Relaxed point defects in WN2Be (P63mc)

Each is one defect in a periodic cell, named by the atoms that it adds and removes. Nearby atoms may have rearranged, and its site needn't be the most stable one. Unless it was free, the lattice is the bulk crystal's, which may come from another functional.

Be in place of one N atom (Be25N47W24, charge +3), loosely relaxed in r2SCAN+rVV10:
96
Lattice="8.5331 4.9266 0 0 9.8531 0 0 0 10.0656" pbc="T T T"
N 2.826 1.649 1.164
N 1.415 4.091 1.166
N 4.254 4.102 1.16
N 7.119 4.119 1.165
N 2.841 6.567 1.157
N 5.699 6.574 1.163
N 8.529 6.571 1.174
N 1.407 9.043 1.165
N 4.271 9.029 1.16
N 7.111 9.02 1.163
N 5.687 11.499 1.156
N 8.531 11.508 1.161
W 0.004 0.019 2.424
W 1.408 2.453 2.428
W 0.001 4.932 2.382
W 2.84 4.927 2.398
W 5.687 4.926 2.383
W 1.429 7.397 2.399
W 4.269 7.384 2.398
W 7.124 7.384 2.42
W 2.848 9.852 2.383
W 5.697 9.856 2.398
W 4.265 12.312 2.397
W 7.109 12.323 2.399
N 1.421 4.12 3.81
N 4.261 4.1 3.806
N 7.099 4.102 3.811
N 0.004 6.578 3.805
N 2.846 6.568 3.805
N 5.679 6.56 3.81
N 1.439 9.029 3.811
N 4.276 9.029 3.804
N 7.115 9.047 3.81
N 2.857 11.484 3.81
N 5.692 11.496 3.805
Be 2.842 3.286 4.591
Be 0 3.718 4.608
Be 6.735 5.532 4.61
Be 4.2 5.728 4.584
Be 1.439 5.816 4.584
Be 0.001 8.216 4.59
Be 2.895 8.16 4.583
Be 5.69 8.213 4.589
Be 1.809 10.453 4.616
Be 4.338 10.658 4.584
Be 7.097 10.743 4.584
Be 5.64 13.091 4.583
Be 0.004 1.641 5.544
N 1.36 0.859 6.135
N 0.002 3.211 6.132
N 7.176 5.785 6.134
N 2.843 3.284 6.199
N 5.693 3.288 6.19
N 1.422 5.745 6.191
N 4.269 5.752 6.192
N 0 8.214 6.199
N 2.842 8.213 6.19
N 5.687 8.213 6.198
N 4.265 10.679 6.192
N 7.112 10.674 6.191
W 4.267 2.472 7.43
W 2.846 4.926 7.43
W 5.688 4.929 7.418
W 1.417 7.39 7.429
W 4.261 7.398 7.431
W 8.529 9.85 7.417
W 2.839 9.855 7.417
W 5.683 9.854 7.43
W 7.109 12.317 7.43
W 1.442 2.48 7.464
W 7.085 7.408 7.462
W 8.531 14.755 7.465
N 1.419 0.823 8.837
N 2.845 3.29 8.835
N 5.69 3.297 8.826
N 1.411 5.739 8.825
N 4.273 5.749 8.825
N 7.105 5.75 8.835
N 2.835 8.223 8.826
N 5.678 8.217 8.835
N 8.529 8.215 8.837
N 4.251 10.675 8.824
N 7.113 10.668 8.825
N 8.529 13.133 8.835
Be 1.415 4.114 9.632
Be 4.266 4.11 9.623
Be 7.1 4.108 9.63
Be 2.84 6.569 9.622
Be 5.68 6.563 9.63
Be 8.529 6.57 9.643
Be 1.426 9.034 9.631
Be 4.261 9.035 9.624
Be 7.112 9.043 9.63
Be 2.844 11.491 9.63
Be 5.685 11.499 9.621
Be 8.528 11.493 9.624

Be in place of one N atom (Be25N47W24, charge -1), loosely relaxed in r2SCAN+rVV10:
96
Lattice="8.5331 4.9266 0 0 9.8531 0 0 0 10.0656" pbc="T T T"
Be 7.077 5.729 0.525
Be 0.236 1.817 0.686
N 7.088 4.13 1.105
N 5.693 6.539 1.107
N 1.472 9.025 1.15
N 1.439 4.139 1.169
N 4.273 4.111 1.179
N 0.011 6.585 1.166
N 2.855 6.576 1.166
N 4.285 9.037 1.167
N 7.128 9.081 1.152
N 2.884 11.498 1.17
N 5.702 11.505 1.166
W 1.46 2.486 2.432
W 0.014 4.943 2.412
W 2.854 4.936 2.42
W 5.679 4.92 2.441
W 1.441 7.406 2.411
W 4.283 7.393 2.405
W 7.151 7.427 2.355
W 0.052 9.871 2.353
W 2.865 9.858 2.411
W 5.712 9.863 2.413
W 4.282 12.318 2.42
W 7.123 12.332 2.404
N 0.01 1.646 3.793
N 4.274 4.107 3.83
N 7.104 4.112 3.826
N 0.008 6.598 3.81
N 2.867 6.582 3.81
N 5.69 6.556 3.827
N 1.459 9.034 3.83
N 4.296 9.022 3.809
N 7.133 9.061 3.83
N 5.716 11.506 3.809
N 1.429 4.158 3.858
N 2.896 11.472 3.856
Be 0.004 3.292 4.6
Be 2.832 3.275 4.602
Be 5.702 3.292 4.596
Be 1.423 5.746 4.599
Be 4.279 5.754 4.596
Be 7.135 5.759 4.598
Be 0.006 8.25 4.586
Be 2.852 8.22 4.585
Be 5.727 8.191 4.587
Be 1.431 10.671 4.6
Be 4.266 10.673 4.597
Be 7.124 10.678 4.588
N 1.404 0.819 6.22
N 2.825 3.269 6.213
N 1.417 5.749 6.201
N 4.252 5.741 6.196
N 7.108 5.742 6.228
N 2.834 8.205 6.188
N 5.7 8.193 6.203
N 8.525 8.188 6.221
N 4.272 10.666 6.199
N 7.106 10.661 6.191
N 5.678 13.124 6.196
N 8.526 13.148 6.202
W 2.829 4.916 7.438
W 5.66 4.907 7.444
W 1.412 7.39 7.435
W 4.249 7.39 7.419
W 2.844 9.843 7.437
W 5.683 9.84 7.435
W 8.527 9.845 7.44
W 4.255 12.305 7.437
W 7.102 12.302 7.421
W 1.402 2.451 7.485
W 8.522 4.929 7.49
W 7.111 7.376 7.492
N 4.224 5.74 8.84
N 1.413 5.753 8.843
N 2.845 8.2 8.836
N 1.466 10.646 8.839
N 4.269 10.661 8.843
N 7.104 10.677 8.837
N 5.663 13.103 8.841
N 2.842 3.281 8.862
N 7.023 5.694 8.879
N 5.664 8.213 8.852
N 8.532 8.249 8.856
N 8.525 13.113 8.853
Be 2.816 1.626 9.636
Be 1.398 4.095 9.634
Be 4.232 4.087 9.639
Be 0 6.546 9.627
Be 2.798 6.579 9.626
Be 5.494 6.652 9.558
Be 4.244 9.047 9.627
Be 7.143 8.997 9.627
Be 1.404 9.083 9.625
Be 5.673 11.452 9.627
Be 7.087 13.757 9.554

Be in place of one N atom (Be25N47W24, charge -3), loosely relaxed in r2SCAN+rVV10:
96
Lattice="8.5331 4.9266 0 0 9.8531 0 0 0 10.0656" pbc="T T T"
Be 7.104 5.747 0.507
Be 0.25 1.771 0.684
N 7.095 4.135 1.096
N 5.702 6.535 1.099
N 4.279 4.113 1.179
N 1.448 4.152 1.166
N 0.012 6.571 1.159
N 2.855 6.573 1.158
N 1.469 9.01 1.151
N 4.278 9.036 1.161
N 7.124 9.081 1.156
N 2.9 11.496 1.168
N 5.705 11.5 1.158
W 0.051 0.076 2.342
W 7.213 7.381 2.336
W 1.449 2.477 2.411
W 0.017 4.933 2.406
W 2.86 4.94 2.417
W 5.696 4.92 2.443
W 1.431 7.4 2.401
W 4.285 7.403 2.4
W 2.862 9.864 2.412
W 5.7 9.851 2.407
W 4.291 12.32 2.419
W 7.131 12.323 2.401
N 4.277 4.106 3.834
N 0.007 6.583 3.817
N 2.867 6.586 3.813
N 1.453 9.04 3.844
N 4.286 9.023 3.821
N 7.133 9.046 3.838
N 5.714 11.496 3.818
N 0.031 1.653 3.852
N 7.103 4.108 3.861
N 1.434 4.155 3.859
N 5.691 6.552 3.857
N 2.895 11.478 3.863
Be 1.427 0.825 4.599
Be 0.008 3.284 4.596
Be 2.826 3.274 4.596
Be 1.42 5.749 4.589
Be 4.29 5.766 4.589
Be 7.147 5.764 4.594
Be 2.844 8.228 4.58
Be 5.746 8.176 4.578
Be 0.005 8.271 4.578
Be 4.266 10.67 4.592
Be 7.123 10.662 4.578
Be 5.714 13.149 4.592
N 1.404 0.819 6.219
N 2.818 3.273 6.208
N 5.665 3.27 6.195
N 4.245 5.738 6.193
N 7.106 5.744 6.225
N 1.413 5.754 6.193
N 2.83 8.204 6.184
N 5.696 8.193 6.199
N 8.524 8.195 6.215
N 4.267 10.666 6.194
N 7.102 10.666 6.185
N 8.521 13.151 6.199
W 2.822 4.925 7.436
W 5.665 4.917 7.44
W 1.405 7.4 7.431
W 4.248 7.391 7.419
W 5.68 9.841 7.437
W 8.524 9.846 7.435
W 2.831 9.852 7.439
W 4.238 12.299 7.437
W 7.096 12.303 7.419
W 1.391 2.445 7.483
W 8.52 4.941 7.492
W 7.119 7.377 7.492
N 4.22 5.747 8.846
N 1.405 5.766 8.842
N 2.835 8.208 8.845
N 7.099 10.677 8.837
N 5.652 13.108 8.847
N 2.832 3.288 8.871
N 7.032 5.705 8.878
N 5.666 8.22 8.863
N 8.532 8.257 8.854
N 1.449 10.657 8.867
N 4.261 10.662 8.857
N 8.515 13.113 8.856
Be 2.804 1.626 9.639
Be 1.39 4.059 9.64
Be 4.237 4.084 9.637
Be 0.004 6.541 9.621
Be 2.796 6.571 9.622
Be 5.493 6.651 9.563
Be 4.247 9.049 9.624
Be 7.148 8.978 9.636
Be 1.409 9.084 9.629
Be 5.672 11.45 9.623
Be 7.084 13.757 9.559

Be in place of one N atom (Be25N47W24, charge +2, atomic moments summing to 0.9 μB), loosely relaxed in r2SCAN+rVV10:
96
Lattice="8.5331 4.9266 0 0 9.8531 0 0 0 10.0656" pbc="T T T"
N 0 1.643 1.196
N 2.833 1.652 1.165
N 1.405 4.09 1.175
N 4.253 4.103 1.162
N 7.116 4.129 1.175
N 2.835 6.56 1.155
N 5.68 6.554 1.156
N 1.409 9.038 1.165
N 4.277 9.027 1.152
N 7.119 9.048 1.156
N 5.691 11.51 1.155
N 8.53 11.51 1.161
W 2.831 4.921 2.4
W 5.684 4.931 2.382
W 1.426 7.391 2.399
W 4.263 7.38 2.392
W 7.101 7.398 2.422
W 2.86 9.845 2.382
W 5.696 9.863 2.392
W 8.527 9.856 2.382
W 4.268 12.314 2.399
W 7.109 12.332 2.4
W 0.039 0.022 2.454
W 1.423 2.421 2.456
N 1.429 4.112 3.827
N 4.262 4.101 3.809
N 0.003 6.576 3.809
N 2.842 6.563 3.806
N 5.648 6.569 3.818
N 1.461 9.006 3.819
N 4.276 9.028 3.803
N 7.091 9.071 3.817
N 2.887 11.476 3.82
N 5.693 11.502 3.805
N 7.11 13.95 3.827
Be 1.724 10.5 4.547
Be 2.849 3.293 4.591
Be 6.776 5.58 4.565
Be 4.213 5.74 4.579
Be 1.436 5.792 4.582
Be 2.878 8.178 4.58
Be 5.68 8.218 4.587
Be 8.511 8.584 4.564
Be 4.312 10.664 4.581
Be 7.093 10.726 4.579
Be 5.657 13.105 4.581
Be 8.529 13.131 4.591
Be 0.006 1.64 5.519
N 1.369 0.853 6.127
N 0 3.213 6.124
N 7.174 5.785 6.125
N 2.847 3.284 6.202
N 5.691 3.288 6.193
N 1.421 5.746 6.194
N 4.267 5.747 6.192
N 0.003 8.21 6.202
N 2.846 8.212 6.194
N 5.686 8.214 6.2
N 4.267 10.674 6.194
N 7.113 10.676 6.193
W 4.269 2.466 7.432
W 2.847 4.929 7.432
W 5.691 4.931 7.417
W 1.423 7.388 7.432
W 4.261 7.391 7.431
W 8.53 9.849 7.417
W 2.837 9.857 7.419
W 5.686 9.858 7.431
W 7.109 12.314 7.432
W 1.442 2.474 7.458
W 7.089 7.404 7.458
W 0.002 9.831 7.458
N 1.42 0.823 8.836
N 2.846 3.289 8.835
N 5.692 3.299 8.827
N 1.412 5.738 8.826
N 4.273 5.746 8.825
N 7.11 5.75 8.833
N 2.838 8.222 8.828
N 5.681 8.216 8.832
N 8.531 8.211 8.833
N 4.254 10.676 8.827
N 7.116 10.67 8.825
N 8.531 13.134 8.835
Be 1.411 4.108 9.644
Be 4.267 4.111 9.629
Be 7.104 4.115 9.644
Be 2.839 6.567 9.624
Be 5.681 6.564 9.631
Be 1.425 9.033 9.634
Be 4.264 9.034 9.623
Be 7.112 9.042 9.63
Be 2.846 11.493 9.635
Be 5.688 11.502 9.624
Be 8.529 11.492 9.628
Be 8.531 6.57 9.663

Be in place of one N atom (Be25N47W24, charge -2, atomic moments summing to 0.8 μB), loosely relaxed in r2SCAN+rVV10:
96
Lattice="8.5331 4.9266 0 0 9.8531 0 0 0 10.0656" pbc="T T T"
Be 7.096 5.741 0.512
Be 0.246 1.77 0.708
N 7.091 4.134 1.1
N 5.701 6.535 1.1
N 1.444 4.146 1.168
N 4.276 4.111 1.18
N 0.012 6.578 1.163
N 2.855 6.575 1.163
N 1.469 9.017 1.152
N 4.281 9.036 1.164
N 7.126 9.078 1.154
N 2.893 11.495 1.169
N 5.703 11.502 1.162
W 0.047 0.038 2.358
W 1.461 2.483 2.426
W 0.016 4.938 2.408
W 2.857 4.937 2.418
W 5.687 4.922 2.44
W 1.436 7.401 2.407
W 4.286 7.396 2.401
W 7.175 7.402 2.354
W 2.863 9.859 2.411
W 5.705 9.857 2.409
W 4.287 12.318 2.419
W 7.128 12.328 2.4
N 0.022 1.649 3.824
N 4.276 4.106 3.831
N 7.102 4.107 3.845
N 0.008 6.589 3.812
N 2.868 6.584 3.811
N 5.69 6.554 3.843
N 1.458 9.034 3.839
N 4.291 9.023 3.813
N 7.133 9.054 3.834
N 5.715 11.5 3.812
N 1.432 4.157 3.858
N 2.897 11.474 3.859
Be 0.007 3.288 4.598
Be 2.833 3.276 4.6
Be 1.422 5.747 4.593
Be 4.286 5.762 4.593
Be 7.141 5.761 4.597
Be 2.849 8.225 4.585
Be 5.738 8.184 4.583
Be 0.006 8.261 4.583
Be 1.43 10.674 4.601
Be 4.267 10.672 4.595
Be 7.124 10.67 4.583
Be 5.71 13.148 4.595
N 1.404 0.821 6.22
N 2.823 3.273 6.21
N 4.247 5.74 6.194
N 7.106 5.744 6.225
N 1.417 5.755 6.195
N 2.833 8.205 6.187
N 5.695 8.196 6.2
N 8.524 8.194 6.217
N 4.269 10.667 6.196
N 7.101 10.667 6.186
N 5.67 13.124 6.195
N 8.523 13.15 6.2
W 2.822 4.922 7.438
W 5.664 4.914 7.44
W 1.407 7.396 7.433
W 4.251 7.389 7.419
W 2.837 9.849 7.436
W 5.683 9.841 7.435
W 8.525 9.853 7.433
W 4.246 12.302 7.438
W 7.098 12.306 7.419
W 1.398 2.452 7.482
W 8.518 4.935 7.488
W 7.11 7.377 7.488
N 4.22 5.744 8.843
N 1.408 5.763 8.843
N 2.84 8.205 8.841
N 8.531 8.265 8.842
N 4.266 10.661 8.849
N 7.101 10.68 8.836
N 5.656 13.106 8.844
N 2.836 3.285 8.867
N 7.025 5.7 8.874
N 5.664 8.216 8.858
N 1.459 10.651 8.85
N 8.519 13.115 8.855
Be 2.809 1.627 9.636
Be 1.39 4.072 9.636
Be 4.234 4.084 9.639
Be 0.004 6.542 9.625
Be 2.797 6.574 9.625
Be 5.494 6.651 9.558
Be 4.245 9.049 9.626
Be 7.148 8.985 9.63
Be 1.409 9.084 9.628
Be 5.672 11.45 9.625
Be 7.085 13.755 9.557

Be in place of one W atom (Be25N48W23, charge -2), loosely relaxed in r2SCAN+rVV10:
96
Lattice="8.5331 4.9266 0 0 9.8531 0 0 0 10.0656" pbc="T T T"
N 2.832 1.636 1.175
N 1.423 4.101 1.184
N 4.267 4.105 1.18
N 7.132 4.123 1.195
N 8.528 6.542 1.195
N 0 6.582 1.175
N 2.839 6.572 1.181
N 5.695 6.565 1.178
N 1.393 9.049 1.195
N 4.26 9.036 1.182
N 7.112 9.032 1.18
N 5.692 11.497 1.184
Be 8.529 4.929 1.481
W 1.402 2.441 2.424
W 4.258 2.459 2.415
W 0.001 4.935 2.415
W 2.846 4.929 2.416
W 5.709 4.925 2.425
W 1.409 7.417 2.425
W 4.268 7.39 2.415
W 7.122 7.372 2.425
W 5.688 9.849 2.417
W 2.813 9.851 2.424
W 7.119 12.344 2.424
N 1.431 4.118 3.82
N 4.253 4.099 3.826
N 0.002 6.554 3.818
N 2.854 6.558 3.824
N 5.674 6.578 3.813
N 4.28 9.03 3.823
N 7.111 9.047 3.826
N 2.858 11.501 3.819
N 5.681 11.482 3.82
N 7.044 4.069 3.879
N 8.531 6.644 3.879
N 1.485 8.996 3.879
Be 1.291 0.747 4.518
Be 7.246 5.67 4.515
Be 8.532 13.29 4.517
Be 0.001 3.246 4.602
Be 2.839 3.268 4.588
Be 5.722 3.303 4.603
Be 4.285 5.748 4.588
Be 1.418 5.762 4.588
Be 2.811 8.231 4.599
Be 5.699 8.198 4.588
Be 4.252 10.673 4.588
Be 7.123 10.688 4.589
N 0.005 3.298 6.217
N 2.847 3.283 6.206
N 1.427 5.747 6.206
N 4.27 5.746 6.206
N 7.116 5.746 6.186
N 0.003 8.213 6.186
N 2.859 8.204 6.216
N 5.693 8.21 6.205
N 1.422 10.672 6.187
N 4.271 10.673 6.206
N 7.114 10.675 6.207
N 5.679 13.127 6.217
W 1.423 2.459 7.442
W 2.845 4.925 7.448
W 5.695 4.927 7.442
W 1.42 7.392 7.441
W 7.113 7.386 7.441
W 0 9.852 7.443
W 2.843 9.854 7.442
W 5.689 9.852 7.448
W 7.116 12.32 7.442
W 4.263 2.461 7.453
W 0.002 4.931 7.453
W 4.272 7.389 7.451
N 1.423 0.821 8.848
N 7.11 5.749 8.849
N 0.001 8.21 8.849
N 0.001 3.286 8.856
N 2.842 3.284 8.857
N 1.424 5.749 8.856
N 4.268 5.746 8.855
N 2.846 8.21 8.856
N 5.692 8.211 8.856
N 4.266 10.672 8.856
N 7.11 10.676 8.856
N 5.687 13.136 8.857
Be 2.832 1.637 9.647
Be 4.267 4.109 9.648
Be 2.838 6.568 9.649
Be 5.696 6.565 9.649
Be 4.264 9.038 9.649
Be 7.108 9.03 9.648
Be 8.532 11.508 9.647
Be 1.423 4.101 9.65
Be 7.082 4.092 9.658
Be 8.53 6.601 9.658
Be 1.449 9.017 9.656
Be 5.694 11.497 9.65

Be in place of one W atom (Be25N48W23, charge -1, atomic moments summing to 0.9 μB), loosely relaxed in r2SCAN+rVV10:
96
Lattice="8.5331 4.9266 0 0 9.8531 0 0 0 10.0656" pbc="T T T"
N 2.83 1.636 1.178
N 1.42 4.104 1.186
N 4.27 4.108 1.186
N 7.128 4.115 1.182
N 8.527 6.542 1.192
N 2.847 6.574 1.185
N 5.708 6.554 1.182
N 1.395 9.038 1.193
N 4.264 9.034 1.184
N 7.115 9.035 1.185
N 5.689 11.498 1.187
N 8.523 11.525 1.182
Be 8.526 4.923 1.46
W 1.407 2.45 2.425
W 4.255 2.459 2.419
W 0.002 4.945 2.418
W 2.844 4.926 2.419
W 5.701 4.915 2.42
W 1.436 7.417 2.421
W 4.281 7.389 2.417
W 7.141 7.384 2.421
W 5.689 9.848 2.419
W 2.822 9.852 2.424
W 7.104 12.337 2.417
N 2.854 1.647 3.81
N 1.428 4.119 3.819
N 4.257 4.103 3.818
N 2.859 6.56 3.82
N 5.69 6.567 3.802
N 4.283 9.028 3.821
N 7.112 9.047 3.818
N 5.683 11.484 3.816
N 8.532 11.496 3.804
N 7.038 4.064 3.877
N 8.526 6.639 3.866
N 1.48 8.989 3.864
Be 1.293 0.746 4.526
Be 7.239 5.669 4.532
Be 8.529 13.286 4.534
Be 0 3.242 4.607
Be 2.835 3.27 4.594
Be 5.722 3.303 4.613
Be 4.284 5.748 4.594
Be 1.415 5.765 4.595
Be 2.816 8.229 4.605
Be 5.7 8.199 4.595
Be 4.251 10.673 4.596
Be 7.122 10.692 4.593
N 0.004 3.297 6.217
N 2.846 3.284 6.207
N 1.424 5.748 6.207
N 4.269 5.748 6.206
N 7.114 5.744 6.19
N 0 8.212 6.192
N 2.858 8.205 6.216
N 5.692 8.209 6.207
N 1.423 10.672 6.185
N 4.269 10.673 6.208
N 7.114 10.674 6.206
N 5.678 13.128 6.221
W 0.004 0.002 7.443
W 1.42 2.457 7.443
W 2.848 4.929 7.45
W 5.688 4.926 7.444
W 1.423 7.394 7.443
W 7.115 7.387 7.443
W 2.839 9.852 7.442
W 5.691 9.854 7.45
W 7.111 12.316 7.444
W 4.264 2.461 7.455
W 4.269 7.386 7.454
W 8.532 9.858 7.454
N 7.11 5.748 8.847
N 0 8.211 8.847
N 1.423 0.821 8.851
N 0 3.286 8.86
N 2.841 3.286 8.86
N 5.684 3.282 8.858
N 4.267 5.747 8.862
N 1.422 5.751 8.861
N 2.846 8.211 8.86
N 5.692 8.211 8.859
N 4.265 10.672 8.859
N 7.109 10.676 8.862
Be 2.832 1.636 9.643
Be 1.422 4.102 9.646
Be 4.266 4.109 9.645
Be 7.078 4.09 9.641
Be 2.839 6.568 9.645
Be 5.7 6.563 9.644
Be 8.529 6.602 9.647
Be 1.447 9.016 9.644
Be 4.266 9.038 9.645
Be 7.108 9.031 9.645
Be 5.69 11.497 9.645
Be 8.531 11.513 9.645

Be in place of one W atom (Be25N48W23, charge -3, atomic moments summing to 0.9 μB), loosely relaxed in r2SCAN+rVV10:
96
Lattice="8.5331 4.9266 0 0 9.8531 0 0 0 10.0656" pbc="T T T"
N 2.842 1.642 1.173
N 1.423 4.097 1.175
N 4.272 4.108 1.173
N 7.137 4.123 1.185
N 8.53 6.537 1.184
N -0.001 6.57 1.174
N 2.836 6.574 1.175
N 5.686 6.57 1.175
N 1.391 9.049 1.184
N 4.258 9.039 1.175
N 7.112 9.026 1.173
N 5.696 11.5 1.175
Be 8.532 4.927 1.493
W 1.413 2.435 2.429
W 4.27 2.464 2.412
W 0.002 4.923 2.412
W 2.848 4.927 2.416
W 5.714 4.931 2.428
W 1.402 7.413 2.429
W 4.262 7.394 2.413
W 7.119 7.365 2.428
W 5.691 9.85 2.416
W 2.814 9.859 2.429
W 7.13 12.339 2.429
N 1.432 4.116 3.831
N 4.257 4.101 3.834
N 0.003 6.539 3.822
N 2.853 6.557 3.833
N 5.663 6.584 3.819
N 4.281 9.032 3.833
N 7.111 9.043 3.834
N 2.872 11.508 3.823
N 5.685 11.483 3.831
N 0 1.712 3.896
N 7.051 4.071 3.896
N 1.483 8.997 3.897
Be 7.258 5.663 4.514
Be 0.001 8.376 4.514
Be 1.281 10.592 4.514
Be 0.001 3.239 4.597
Be 2.842 3.269 4.583
Be 5.729 3.307 4.598
Be 1.416 5.758 4.583
Be 4.282 5.751 4.582
Be 2.806 8.234 4.595
Be 5.695 8.198 4.582
Be 4.255 10.676 4.583
Be 7.124 10.685 4.582
N 1.422 0.82 6.187
N 0.003 3.3 6.215
N 2.845 3.283 6.204
N 1.425 5.748 6.205
N 4.269 5.747 6.204
N 7.114 5.747 6.188
N 0.001 8.212 6.188
N 2.859 8.203 6.215
N 5.692 8.21 6.204
N 4.268 10.673 6.205
N 7.113 10.675 6.204
N 5.678 13.129 6.216
W 0 0.001 7.444
W 1.419 2.461 7.442
W 2.844 4.927 7.448
W 5.691 4.926 7.442
W 1.421 7.394 7.441
W 7.113 7.388 7.442
W 2.84 9.853 7.441
W 5.689 9.854 7.448
W 7.112 12.32 7.442
W 4.261 2.461 7.452
W 4.27 7.388 7.452
W 8.532 9.86 7.452
N 1.424 0.823 8.846
N 7.106 5.75 8.846
N 8.532 13.134 8.846
N 0 3.289 8.852
N 2.84 3.285 8.854
N 5.684 3.282 8.852
N 4.267 5.746 8.853
N 1.423 5.751 8.853
N 2.846 8.21 8.851
N 5.69 8.211 8.853
N 4.264 10.672 8.853
N 7.109 10.677 8.854
Be 4.267 4.11 9.649
Be 7.107 9.029 9.649
Be 2.833 1.638 9.651
Be 1.422 4.1 9.65
Be 7.083 4.093 9.665
Be 2.836 6.57 9.651
Be 5.694 6.566 9.652
Be 8.53 6.599 9.664
Be 1.446 9.018 9.663
Be 4.261 9.039 9.651
Be 5.693 11.499 9.651
Be 8.531 11.507 9.651

W in place of one N atom (Be24N47W25, charge +1, atomic moments summing to 1.8 μB), loosely relaxed in r2SCAN+rVV10:
96
Lattice="8.5331 4.9266 0 0 9.8531 0 0 0 10.0656" pbc="T T T"
W 8.262 6.285 0.356
Be 2.796 3.264 0.533
N 2.825 1.675 1.128
N 1.426 4.078 1.128
N 4.183 4.074 1.129
N 7.117 4.228 1.124
N 2.803 6.557 1.179
N 5.617 6.561 1.167
N 1.4 9.026 1.184
N 4.229 9.03 1.177
N 7.066 9.037 1.174
N 5.658 11.499 1.17
N 8.502 11.491 1.167
W 1.355 2.433 2.42
W 5.637 4.933 2.408
W 1.391 7.384 2.417
W 4.217 7.389 2.423
W 7.047 7.378 2.418
W 8.496 9.838 2.401
W 2.813 9.852 2.41
W 5.66 9.854 2.416
W 4.259 12.301 2.448
W 7.088 12.329 2.391
W 2.803 4.94 2.453
W 8.512 4.925 2.472
N 1.375 4.112 3.835
N 4.219 4.09 3.823
N 7.035 4.088 3.831
N 5.62 6.535 3.828
N 2.801 6.562 3.822
N 8.488 6.569 3.827
N 1.431 9.016 3.843
N 4.235 9.036 3.814
N 7.09 9.062 3.828
N 2.821 11.478 3.832
N 5.674 11.498 3.805
N 8.494 11.491 3.798
Be 1.395 0.814 4.619
Be 2.782 3.26 4.625
Be 5.666 3.281 4.605
Be 1.37 5.726 4.61
Be 4.231 5.737 4.608
Be 7.059 5.74 4.596
Be 2.801 8.207 4.602
Be 5.663 8.21 4.594
Be 8.492 8.202 4.617
Be 4.215 10.654 4.608
Be 7.08 10.661 4.594
Be 8.494 13.129 4.598
N 1.382 0.801 6.22
N 2.785 3.248 6.24
N 1.375 5.715 6.209
N 4.201 5.715 6.202
N 7.074 5.726 6.195
N 2.803 8.164 6.198
N 5.651 8.182 6.198
N 8.5 8.179 6.228
N 4.228 10.653 6.204
N 7.062 10.65 6.196
N 5.63 13.099 6.201
N 8.492 13.111 6.198
W 5.638 4.899 7.407
W 1.373 7.358 7.437
W 4.225 7.357 7.433
W 7.068 7.362 7.449
W 2.809 9.806 7.422
W 5.644 9.821 7.437
W 8.475 9.832 7.439
W 7.066 12.289 7.428
W 8.489 14.753 7.447
W 1.368 2.423 7.499
W 2.79 4.895 7.464
W 4.218 12.283 7.462
N 4.228 5.731 8.847
N 7.006 5.695 8.774
N 2.806 8.166 8.848
N 5.637 8.183 8.848
N 1.423 10.585 8.84
N 7.058 10.658 8.845
N 5.658 13.112 8.849
N 8.484 13.103 8.849
N 2.809 3.257 8.91
N 1.36 5.738 8.855
N 8.461 8.193 8.887
N 4.237 10.622 8.852
Be 1.141 4.214 9.6
Be 4.422 4.202 9.58
Be 2.793 6.557 9.635
Be 5.614 6.587 9.62
Be 1.386 8.969 9.629
Be 4.234 8.976 9.632
Be 7.032 8.992 9.633
Be 2.806 11.212 9.592
Be 5.65 11.443 9.627
Be 8.466 11.496 9.625
Be 7.064 13.852 9.582

W in place of one N atom (Be24N47W25, charge +3), loosely relaxed in r2SCAN+rVV10:
96
Lattice="8.5331 4.9266 0 0 9.8531 0 0 0 10.0656" pbc="T T T"
Be 1.358 2.462 0.054
W 7.858 6.183 0.498
N 2.786 1.652 1.14
N 1.397 4.055 1.135
N 7.149 4.217 1.098
N 5.798 6.555 1.096
N 4.263 4.109 1.165
N 2.843 6.561 1.166
N 1.426 9.01 1.199
N 4.256 9.033 1.175
N 7.088 9.048 1.2
N 5.678 11.505 1.165
N 8.523 11.493 1.173
W 1.367 2.432 2.424
W 4.249 2.469 2.397
W 2.838 4.91 2.399
W 5.682 4.926 2.406
W 1.426 7.368 2.417
W 4.269 7.39 2.392
W 2.841 9.847 2.41
W 5.671 9.871 2.42
W 8.523 9.854 2.409
W 7.111 12.318 2.392
W 7.068 7.456 2.509
W 0.037 9.793 2.504
N 2.827 1.632 3.81
N 1.402 4.097 3.812
N 4.253 4.099 3.781
N 7.077 4.1 3.816
N 5.665 6.541 3.819
N 2.852 6.552 3.79
N 4.266 9.017 3.802
N 5.678 11.513 3.791
N 8.519 11.503 3.8
N 8.513 6.557 3.861
N 1.469 9.009 3.852
N 7.114 9.087 3.852
Be 2.805 3.265 4.611
Be 1.41 5.728 4.604
Be 4.24 5.743 4.595
Be 7.089 5.736 4.63
Be 2.84 8.209 4.609
Be 5.656 8.233 4.62
Be 4.238 10.681 4.605
Be 7.103 10.679 4.609
Be 5.669 13.122 4.594
Be 8.531 13.109 4.619
Be 1.421 0.822 4.652
Be 0 3.291 4.651
N 2.795 3.259 6.219
N 1.378 5.738 6.203
N 4.208 5.732 6.191
N 7.07 5.729 6.219
N 2.809 8.207 6.206
N 5.669 8.189 6.211
N 4.232 10.648 6.204
N 7.085 10.651 6.207
N 5.641 13.101 6.19
N 8.498 13.137 6.211
N 1.386 0.814 6.253
N 8.506 8.188 6.252
W 2.792 4.912 7.44
W 5.618 4.891 7.414
W 1.382 7.393 7.438
W 4.223 7.377 7.424
W 5.665 9.827 7.439
W 4.223 12.288 7.442
W 7.072 12.295 7.425
W 1.375 2.444 7.491
W 8.483 4.92 7.472
W 7.076 7.361 7.473
W 2.813 9.836 7.462
W 8.498 9.843 7.461
N 4.199 5.729 8.838
N 6.972 5.674 8.759
N 1.386 5.802 8.843
N 4.284 10.627 8.846
N 5.634 13.098 8.839
N 2.789 3.262 8.904
N 2.814 8.203 8.853
N 5.646 8.189 8.855
N 7.082 10.662 8.854
N 8.486 13.122 8.856
N 1.376 0.845 8.969
N 8.528 8.172 8.97
Be 4.227 4.09 9.623
Be 1.4 4.39 9.624
Be 2.809 6.606 9.622
Be 5.488 6.595 9.551
Be 1.404 9.012 9.647
Be 4.256 8.993 9.629
Be 7.08 9.041 9.647
Be 3.048 11.338 9.623
Be 5.69 11.456 9.622
Be 8.484 11.518 9.628
Be 7.026 13.778 9.553
